Relaxed structures: Cd0.25Mg0.75S/ZnSe0.875Te0.125 on GaAs(110)

Each layer is strained to the substrate's lattice, and an alloy is one quasirandom cell.

A superlattice of the two layers (Cd8Mg24S32Se28Te4Zn32), relaxed in r2SCAN:
128
Lattice="7.9917 0 0 0 11.302 0 0 0 32.5161" pbc="T T T"
S 2.013 9.748 0.947
S 1.967 4.272 1.015
S 6.003 4.255 0.963
Mg 3.988 5.611 1.049
Cd 7.958 11.243 0.964
Mg 7.977 5.652 1.078
S 5.955 9.683 1.093
Mg 3.997 11.103 1.178
Cd 5.972 2.788 3.039
S 3.989 1.21 3.149
S 7.975 1.254 3.131
Cd 1.995 2.77 3.063
S 4.048 6.906 3.114
Cd 1.985 8.381 3.088
Mg 5.987 8.371 3.148
S 7.921 6.912 3.151
S 5.982 9.779 5.15
Mg 7.97 11.198 5.146
S 1.995 4.187 5.179
S 5.975 4.178 5.173
Mg 3.989 5.573 5.152
Mg 7.978 5.557 5.174
S 1.988 9.824 5.184
Mg 3.997 11.204 5.197
S 7.979 1.371 7.09
Mg 2.002 2.742 7.144
Mg 5.973 2.744 7.139
Mg 1.992 8.361 7.134
Mg 5.98 8.368 7.145
S 3.992 1.323 7.182
S 3.987 6.968 7.151
S 7.981 6.978 7.162
S 1.993 4.194 9.108
S 5.987 4.181 9.107
S 2.051 9.764 9.114
Mg 3.995 5.582 9.164
Mg 7.981 5.579 9.166
S 5.922 9.713 9.173
Mg 4.001 11.203 9.17
Cd 7.968 11.208 9.162
S 3.993 1.208 11.218
Cd 2.011 2.781 11.207
Cd 5.975 2.784 11.218
S 4.058 6.881 11.231
S 7.929 6.899 11.219
Cd 2.004 8.371 11.228
Mg 5.987 8.367 11.205
S 7.988 1.259 11.298
S 5.996 9.771 13.204
S 2.002 4.207 13.302
S 5.994 4.194 13.324
Mg 4.003 5.583 13.296
Mg 7.989 5.582 13.275
S 2 9.821 13.311
Mg 4.011 11.188 13.263
Mg 7.98 11.187 13.304
S 4.009 1.337 15.236
Mg 2.005 2.725 15.232
Mg 6.001 8.401 15.217
S 0.004 1.337 15.28
Mg 6.002 2.738 15.27
S 0.007 7.01 15.264
S 4.004 7.013 15.284
Mg 2.004 8.401 15.285
Zn 4.011 0.095 17.22
Se 2.013 4.295 17.25
Zn 0.022 5.704 17.206
Zn 3.999 5.714 17.234
Se 6.009 9.973 17.233
Zn 0.019 0.091 17.269
Se 6.005 4.306 17.292
Se 2.015 9.976 17.307
Se 4 1.536 19.212
Se 0.038 7.107 19.213
Se 3.992 7.111 19.249
Zn 6.018 8.475 19.16
Se 0.031 1.529 19.272
Zn 6.017 2.937 19.323
Zn 2.013 2.964 19.293
Zn 2.007 8.558 19.296
Zn 3.914 0.093 21.169
Zn 0.089 0.177 21.309
Se 2.002 4.367 21.303
Se 6.028 4.364 21.316
Zn 0.018 5.791 21.279
Zn 4.019 5.762 21.307
Se 1.983 9.937 21.314
Te 6.02 9.93 21.287
Te 3.989 1.51 23.335
Se 0.02 1.525 23.357
Zn 1.921 3.034 23.357
Zn 6.082 3.01 23.355
Se 0.03 7.126 23.351
Se 3.988 7.12 23.36
Zn 6.002 8.496 23.442
Zn 2.013 8.572 23.364
Zn 0.017 0.101 25.369
Se 1.987 4.344 25.407
Se 6.01 4.351 25.401
Zn 3.984 5.73 25.376
Zn 0.017 5.755 25.38
Se 1.988 9.947 25.401
Se 6.023 9.948 25.408
Zn 4.002 0.023 25.46
Se 0.011 1.52 27.377
Se 3.985 1.525 27.395
Zn 1.99 2.943 27.417
Zn 6.001 2.93 27.414
Se 0.021 7.12 27.395
Se 3.979 7.132 27.384
Zn 6.012 8.484 27.359
Zn 1.984 8.56 27.422
Zn 3.905 0.117 29.374
Zn 0.081 0.183 29.419
Se 1.98 4.348 29.439
Se 5.993 4.351 29.422
Zn 3.986 5.751 29.408
Zn 7.981 5.766 29.425
Se 1.976 9.946 29.446
Te 6.006 9.939 29.496
Se 0.005 1.584 31.426
Zn 6.043 3.032 31.486
Zn 1.924 3.068 31.537
Se 0.011 7.098 31.485
Se 3.963 7.076 31.469
Zn 1.999 8.534 31.472
Te 3.969 1.504 31.553
Zn 5.97 8.45 31.63
